Relaxed surfaces of Ni2CuGa3Ge6Y6Lu6 (Pm)

Miller indices refer to the conventional cell with roughly a = 11.2 Å, b = 4.2 Å, c = 11.2 Å, beta = 90.2°. A slab's termination, or an adsorbate's site, needn't be the most stable one. Unless it was free, the lattice is the bulk crystal's, which may come from another functional.

A (101) slab (1 Cu, 3 Ga, 6 Ge, 6 Lu, 2 Ni and 6 Y atoms), relaxed in RPBE with the first 13 atoms held:
24
Lattice="4.199 0 0 0 16.3835 0 0 0 22.8423" pbc="T T F"
Lu 0 0.679 6.485
Lu 2.1 13.785 7.025
Ge 2.1 2.433 7.726
Y 0 4.425 7.707
Ge 2.1 10.862 7.785
Ni 2.1 16.346 8.119
Ga 0 14.989 8.515
Ge 2.1 6.499 8.735
Y 0 8.695 8.663
Y 0 12.116 9.473
Lu 0 1.322 9.711
Ga 0 5.973 10.183
Cu 2.1 10.264 10.188
Lu 2.1 14.814 10.685
Y 2.1 3.998 10.768
Ge 0 9.749 11.577
Ga 2.1 1.163 11.819
Y 2.1 7.58 11.886
Ni 0 16.198 12.265
Y 2.1 11.696 12.629
Ge 0 5.467 12.663
Ge 0 13.726 12.654
Lu 0 2.456 13.207
Lu 2.1 15.491 13.883

A (101) slab (1 Cu, 3 Ga, 6 Ge, 6 Lu, 2 Ni and 6 Y atoms), relaxed in RPBE with the first 13 atoms held:
24
Lattice="4.199 0 0 0 16.3835 0 0 0 22.8423" pbc="T T F"
Lu 2.1 15.479 6.479
Lu 0 2.447 7.107
Ge 0 5.494 7.665
Y 2.1 11.713 7.726
Ge 0 13.734 7.719
Ni 0 16.205 8.089
Ga 2.1 1.176 8.516
Y 2.1 7.6 8.461
Ge 0 9.771 8.798
Y 2.1 4.021 9.498
Lu 2.1 14.843 9.698
Ga 0 5.973 10.159
Cu 2.1 10.264 10.154
Lu 0 1.387 10.66
Y 0 12.181 10.804
Ge 2.1 6.594 11.624
Y 0 8.836 11.791
Ga 0 15.046 11.81
Ni 2.1 0.02 12.222
Ge 2.1 10.952 12.536
Ge 2.1 2.491 12.641
Y 0 4.487 12.655
Lu 2.1 13.843 13.298
Lu 0 0.714 13.866

A (101) slab with N added as an adsorbate (2 Cu, 6 Ga, 12 Ge, 12 Lu, 1 N, 4 Ni and 12 Y atoms), relaxed in RPBE with the first 26 atoms held:
49
Lattice="8.398 0 0 0 16.3835 0 0 0 22.8423" pbc="T T F"
Lu 2.1 15.479 6.479
Lu 6.299 15.479 6.479
Lu 0 2.447 7.107
Lu 4.199 2.447 7.107
Ge 0 5.494 7.665
Ge 4.199 5.494 7.665
Y 2.1 11.713 7.726
Y 6.299 11.713 7.726
Ge 0 13.734 7.719
Ge 4.199 13.734 7.719
Ni 0 16.205 8.089
Ni 4.199 16.205 8.089
Ga 2.1 1.176 8.516
Ga 6.299 1.176 8.516
Y 2.1 7.6 8.461
Y 6.299 7.6 8.461
Ge 0 9.771 8.798
Ge 4.199 9.771 8.798
Y 2.1 4.021 9.498
Y 6.299 4.021 9.498
Lu 2.1 14.843 9.698
Lu 6.299 14.843 9.698
Ga 0 5.973 10.159
Ga 4.199 5.973 10.159
Cu 2.1 10.264 10.154
Cu 6.299 10.264 10.154
Lu 4.199 1.387 10.616
Lu 0 1.462 10.701
Y 0 12.164 10.768
Y 4.199 12.181 10.872
Ge 2.1 6.591 11.614
Ge 6.298 6.591 11.614
Ga 0 15.132 11.606
Y 0 8.817 11.783
Y 4.199 8.835 11.785
Ga 4.199 15.031 11.92
Ni 2.114 0.041 12.163
Ni 6.284 0.041 12.163
Ge 2.072 10.947 12.532
Ge 6.326 10.947 12.532
Ge 2.095 2.485 12.63
Ge 6.303 2.485 12.63
Y 0 4.5 12.673
Y 4.199 4.488 12.67
Lu 1.848 13.895 13.449
Lu 6.55 13.895 13.449
Lu 4.199 0.823 13.794
Lu 0 0.402 13.938
N 0 14.655 14.224

A (101) slab with N added as an adsorbate (2 Cu, 6 Ga, 12 Ge, 12 Lu, 1 N, 4 Ni and 12 Y atoms), relaxed in RPBE with the first 26 atoms held:
49
Lattice="8.398 0 0 0 16.3835 0 0 0 22.8423" pbc="T T F"
Lu 2.1 15.479 6.479
Lu 6.299 15.479 6.479
Lu 0 2.447 7.107
Lu 4.199 2.447 7.107
Ge 0 5.494 7.665
Ge 4.199 5.494 7.665
Y 2.1 11.713 7.726
Y 6.299 11.713 7.726
Ge 0 13.734 7.719
Ge 4.199 13.734 7.719
Ni 0 16.205 8.089
Ni 4.199 16.205 8.089
Ga 2.1 1.176 8.516
Ga 6.299 1.176 8.516
Y 2.1 7.6 8.461
Y 6.299 7.6 8.461
Ge 0 9.771 8.798
Ge 4.199 9.771 8.798
Y 2.1 4.021 9.498
Y 6.299 4.021 9.498
Lu 2.1 14.843 9.698
Lu 6.299 14.843 9.698
Ga 0 5.973 10.159
Ga 4.199 5.973 10.159
Cu 2.1 10.264 10.154
Cu 6.299 10.264 10.154
Lu 4.277 1.362 10.677
Lu 8.32 1.362 10.677
Y 0.003 12.178 10.828
Y 4.196 12.178 10.828
Ge 2.1 6.571 11.618
Ge 6.299 6.587 11.616
Y 0.003 8.821 11.78
Y 4.196 8.821 11.78
Ga 4.219 15.044 11.812
Ga 8.378 15.044 11.812
Ni 2.1 16.363 12.104
Ni 6.299 16.37 12.34
Ge 2.1 2.485 12.439
Ge 6.299 10.925 12.543
Ge 2.1 10.962 12.535
Y 4.232 4.455 12.659
Y 8.365 4.455 12.659
Ge 6.299 2.403 12.801
Lu 6.299 13.811 13.289
Lu 2.1 14.008 13.526
Lu 0.28 0.663 13.975
Lu 3.919 0.663 13.975
N 2.1 15.958 14.417

A (101) slab with N added as an adsorbate (2 Cu, 6 Ga, 12 Ge, 12 Lu, 1 N, 4 Ni and 12 Y atoms), relaxed in RPBE with the first 26 atoms held:
49
Lattice="8.398 0 0 0 16.3835 0 0 0 22.8423" pbc="T T F"
Lu 0 0.679 6.485
Lu 4.199 0.679 6.485
Lu 2.1 13.785 7.025
Lu 6.299 13.785 7.025
Ge 2.1 2.433 7.726
Ge 6.299 2.433 7.726
Y 0 4.425 7.707
Y 4.199 4.425 7.707
Ge 2.1 10.862 7.785
Ge 6.299 10.862 7.785
Ni 2.1 16.346 8.119
Ni 6.299 16.346 8.119
Ga 0 14.989 8.515
Ga 4.199 14.989 8.515
Ge 2.1 6.499 8.735
Ge 6.299 6.499 8.735
Y 0 8.695 8.663
Y 4.199 8.695 8.663
Y 0 12.116 9.473
Y 4.199 12.116 9.473
Lu 0 1.322 9.711
Lu 4.199 1.322 9.711
Ga 0 5.973 10.183
Ga 4.199 5.973 10.183
Cu 2.1 10.264 10.188
Cu 6.299 10.264 10.188
Lu 6.299 14.824 10.635
Y 2.099 4.007 10.716
Lu 2.099 14.748 10.724
Y 6.299 4.007 10.871
Ga 2.099 1.088 11.617
Ge 4.203 9.75 11.575
Ge 8.394 9.751 11.575
Ga 6.299 1.197 11.942
Y 2.099 7.592 11.865
Y 6.299 7.577 11.876
Ni 4.218 16.172 12.192
Ni 8.379 16.171 12.192
Y 2.1 11.69 12.645
Y 6.298 11.706 12.639
Ge 0.036 5.463 12.655
Ge 4.163 5.463 12.655
Ge 0.01 13.74 12.664
Ge 4.189 13.741 12.662
Lu 0.252 2.372 13.413
Lu 3.948 2.372 13.412
Lu 6.298 15.397 13.82
Lu 2.1 15.856 13.96
N 2.1 1.618 14.19
